Relaxed structures from a DFT study of gaseous GaCl2(Me-amd); name: dichloro(N,N'-dimethylacetamidinato)gallium

They can include metastable forms and fragments. An ion may have rearranged or come apart. Learned potentials proposed many of the starting structures.

The neutral form of GaCl2(Me-amd) (4 C, 2 Cl, 1 Ga, 9 H and 2 N atoms, singlet), relaxed in ωB97X-D3(BJ):
18
pbc="F F F"
Ga -0.076 2.099 -0.159
Cl -1.111 3.095 -1.754
Cl 0.879 3.389 1.268
C 2.06 -0.042 -1.35
N 0.901 0.457 -0.644
C 0.017 -0.283 0.014
C 0.05 -1.775 0.143
N -0.926 0.477 0.561
C -2.035 -0.025 1.338
H 1.786 -0.746 -2.154
H 2.579 0.806 -1.816
H 2.777 -0.54 -0.674
H 0.13 -2.051 1.206
H -0.89 -2.202 -0.238
H 0.891 -2.217 -0.403
H -1.698 -0.578 2.233
H -2.69 -0.688 0.747
H -2.642 0.823 1.681

The anion of GaCl2(Me-amd) (4 C, 2 Cl, 1 Ga, 9 H and 2 N atoms, charge -1, doublet), relaxed in ωB97X-D3(BJ):
18
pbc="F F F"
Ga -0.415 2.07 -0.542
Cl -2.452 2.161 -1.553
Cl -0.576 3.402 1.282
C 2.363 0.665 -0.245
N 1.734 -0.616 -0.491
C 0.477 -0.735 -0.224
C -0.102 -2.13 -0.384
N -0.364 0.266 0.196
C -1.633 -0.111 0.808
H 3.457 0.526 -0.191
H 2.169 1.393 -1.055
H 2.022 1.138 0.697
H -0.421 -2.546 0.585
H -0.985 -2.12 -1.044
H 0.671 -2.781 -0.81
H -1.483 -0.799 1.66
H -2.346 -0.576 0.104
H -2.117 0.793 1.207

The neutral form of GaCl(Me-amd) (4 C, 1 Cl, 1 Ga, 9 H and 2 N atoms, doublet), relaxed in ωB97X-D3(BJ):
17
pbc="F F F"
Ga -0.631 -1.336 -1.843
Cl 1.034 -2.582 -2.541
C -0.836 -1.855 1.396
N -0.594 -1.147 0.161
C -0.121 0.087 0.061
C 0.232 0.977 1.217
N 0.025 0.453 -1.206
C 0.545 1.73 -1.631
H -1.199 -2.864 1.156
H 0.082 -1.971 1.999
H -1.605 -1.366 2.02
H 1.319 1.153 1.224
H -0.06 0.536 2.178
H -0.26 1.954 1.104
H 1.567 1.911 -1.253
H 0.594 1.747 -2.729
H -0.094 2.573 -1.312

The cation of GaCl(Me-amd) (4 C, 1 Cl, 1 Ga, 9 H and 2 N atoms, charge +1, singlet), relaxed in ωB97X-D3(BJ):
17
pbc="F F F"
Ga -0.303 2.122 -0.17
Cl -0.603 4.149 -0.347
C -1.818 0.015 1.697
N -0.879 0.541 0.715
C 0.03 -0.162 0.027
C 0.237 -1.632 0.126
N 0.716 0.645 -0.793
C 1.783 0.238 -1.697
H -1.29 -0.403 2.568
H -2.466 -0.756 1.255
H -2.455 0.836 2.048
H 1.306 -1.876 0.06
H -0.271 -2.115 -0.725
H -0.18 -2.037 1.056
H 2.093 1.106 -2.292
H 1.439 -0.546 -2.388
H 2.661 -0.126 -1.14

The anion of GaCl(Me-amd) (4 C, 1 Cl, 1 Ga, 9 H and 2 N atoms, charge -1, singlet), relaxed in ωB97X-D3(BJ):
17
pbc="F F F"
Ga 1.501 -1.588 -1.258
Cl 2.703 -0.349 0.585
C 0.508 1.547 -1.777
N 0.192 0.174 -1.467
C -0.342 -0.149 -0.296
C -0.781 0.879 0.718
N -0.328 -1.452 -0.04
C -0.611 -1.945 1.285
H 1.001 1.582 -2.763
H -0.389 2.196 -1.844
H 1.207 2.004 -1.048
H -1.141 1.8 0.238
H 0.105 1.126 1.328
H -1.565 0.49 1.383
H -1.653 -1.745 1.611
H -0.479 -3.04 1.291
H 0.072 -1.531 2.054
